Computed properties of Ga5N4 (R-3m)

This crystal was modelled from Sc5N4 (R-3m; itself a constructed crystal) by replacing Sc by Ga.

Method
Structure relaxed by r2SCAN+D3(BJ) in our DFT code. Also run on that structure: RPA@r2SCAN (VASP). Relaxed separately: the hybrid HSE06+D3(BJ) (our DFT code) and rVV10 (our DFT code).

Computing times, on virtual CPUs of a shared AMD EPYC server
Method | k-points | One run
r2SCAN+D3(BJ) (our DFT code) | 13×13×13 | 98 s on 1 CPU
rVV10 (our DFT code) | 13×13×13 | 70 s on 1 CPU
r2SCAN (our DFT code) | 13×13×13 | 73 s on 1 CPU
HSE06+D3(BJ) (our DFT code) | 12×12×12 | 31 s on 16 CPUs
RPA@r2SCAN (VASP) | n/a | not given
One run is the wall time to compute the 9-atom cell from scratch, at fixed geometry with those k-points, plus any analysis of its bands, orbitals and charges, which differs between methods. The RPA's time for a cell covers about twenty starts of its program, on the primitive cell and several k-meshes, which count as one run.

A machine-learned potential finds that this structure, once disturbed, distorts and gains at least 44 meV per atom. The RPA's numerical error is about 5 meV per atom in a crystal with a clear gap and 15 in one without, or at times three times that, so it doesn't resolve smaller differences. HSE06+D3(BJ) (our DFT code): In tests on layered crystals, this functional made a layer's own lattice about 1% too small, and put the layers about 3% too close. HSE06+D3(BJ) tends to make a metal's bands too wide and its moments too large, so a GGA is often nearer to measurement. The density of states is a broadened average over interpolated bands, and can be 20% or more from the value at the Fermi level itself.

Structure
The crystal is trigonal, R-3m (No. 166, hexagonal axes), with a = 2.988 Å, c = 35.773 Å. Its sites are N 6c (0, 0, 0.1020), 6c (0, 0, 0.2994); Ga 3a (0, 0, 0), 6c (0, 0, 0.1969), 6c (0, 0, 0.4011).

Properties
Property | r2SCAN+D3(BJ) | HSE06+D3(BJ) | rVV10 | RPA@r2SCAN
Formation energy (eV/atom) | −0.135 | −0.131 | 0.057 | −0.054
Volume per atom (Å³) | 10.24 | 10.03 | 11.17 | n/a
Density of states at E_F (states/eV per atom) | 0.05 | 0.04 | 0.08 | n/a
Highest phonon at Γ (cm⁻¹) | 652 | n/a | 552 | n/a

It has no band gap in r2SCAN+D3(BJ), and the states at the Fermi level are mainly Ga s and Ga p. It has none in HSE06+D3(BJ) either.

Stability
At 0 K, r2SCAN+D3(BJ) finds no imaginary vibration at the zone centre.